Relaxed structures: Fm-3m MgS(100) on F-43m AlSb(110)

6 cells of MgS(100) on 3 of AlSb(110), with [011] along [1-1-2]; the film is strained by +3.1% and −2.8% in the plane and +0.1% along its normal. The learned potential PET-MAD placed the film on the substrate, for up to three pairs of terminations. DFT then relaxed up to 6 Å on each side of the interface, with the rest of the substrate held and the rest of the film rigid, and the same atoms of each slab alone.

The strained slab of Fm-3m MgS(100) alone (42 Mg and 42 S atoms), relaxed in r2SCAN+rVV10:
84
Lattice="4.3594 6.1652 0 -8.7189 6.1652 0 0 0 28.8" pbc="T T F"
S 1.301 2.952 6.545
S -1.606 5.007 6.545
S 3.48 6.034 6.545
S -4.512 7.062 6.545
S 0.574 8.089 6.545
S -2.332 10.144 6.545
Mg -1.243 2.439 6.732
Mg -4.149 4.494 6.732
Mg 0.937 5.521 6.732
Mg -7.055 6.549 6.732
Mg -1.969 7.577 6.732
Mg -4.875 9.632 6.732
S -1.242 2.438 9.233
Mg 1.301 2.952 9.169
S -4.148 4.493 9.233
Mg -1.605 5.007 9.169
S 0.938 5.521 9.233
Mg 3.481 6.035 9.169
S -7.054 6.548 9.233
Mg -4.512 7.062 9.169
S -1.968 7.576 9.233
Mg 0.575 8.09 9.169
S -4.875 9.631 9.233
Mg -2.332 10.145 9.169
Mg -1.241 2.439 11.808
S 1.302 2.952 11.808
Mg -4.148 4.494 11.808
S -1.605 5.007 11.808
Mg 0.938 5.521 11.808
S 3.481 6.035 11.808
Mg -7.054 6.549 11.808
S -4.511 7.062 11.808
Mg -1.968 7.576 11.808
S 0.575 8.09 11.808
Mg -4.874 9.631 11.808
S -2.331 10.145 11.808
S -1.241 2.439 14.4
Mg 1.302 2.952 14.4
S -4.148 4.494 14.4
Mg -1.605 5.007 14.4
S 0.938 5.521 14.4
Mg 3.481 6.035 14.4
S -7.054 6.549 14.4
Mg -4.511 7.062 14.4
S -1.968 7.576 14.4
Mg 0.575 8.09 14.4
S -4.874 9.631 14.4
Mg -2.331 10.145 14.4
Mg -1.241 2.439 16.992
S 1.302 2.952 16.992
Mg -4.148 4.494 16.992
S -1.605 5.007 16.992
Mg 0.938 5.521 16.992
S 3.481 6.035 16.992
Mg -7.054 6.549 16.992
S -4.511 7.062 16.992
Mg -1.968 7.576 16.992
S 0.575 8.09 16.992
Mg -4.874 9.631 16.992
S -2.331 10.145 16.992
S -1.242 2.438 19.552
Mg 1.302 2.954 19.632
S -4.148 4.493 19.552
Mg -1.604 5.009 19.632
S 0.938 5.52 19.552
Mg 3.482 6.036 19.632
S -7.054 6.548 19.552
Mg -4.51 7.064 19.632
S -1.968 7.575 19.552
Mg 0.576 8.091 19.632
S -4.875 9.63 19.552
Mg -2.331 10.146 19.632
Mg -1.243 2.442 22.057
Mg -4.149 4.497 22.057
Mg 0.937 5.524 22.057
Mg -7.055 6.552 22.057
Mg -1.969 7.58 22.057
Mg -4.875 9.634 22.057
S 1.301 2.952 22.239
S -1.605 5.007 22.239
S 3.481 6.035 22.239
S -4.512 7.062 22.239
S 0.574 8.09 22.239
S -2.332 10.145 22.239
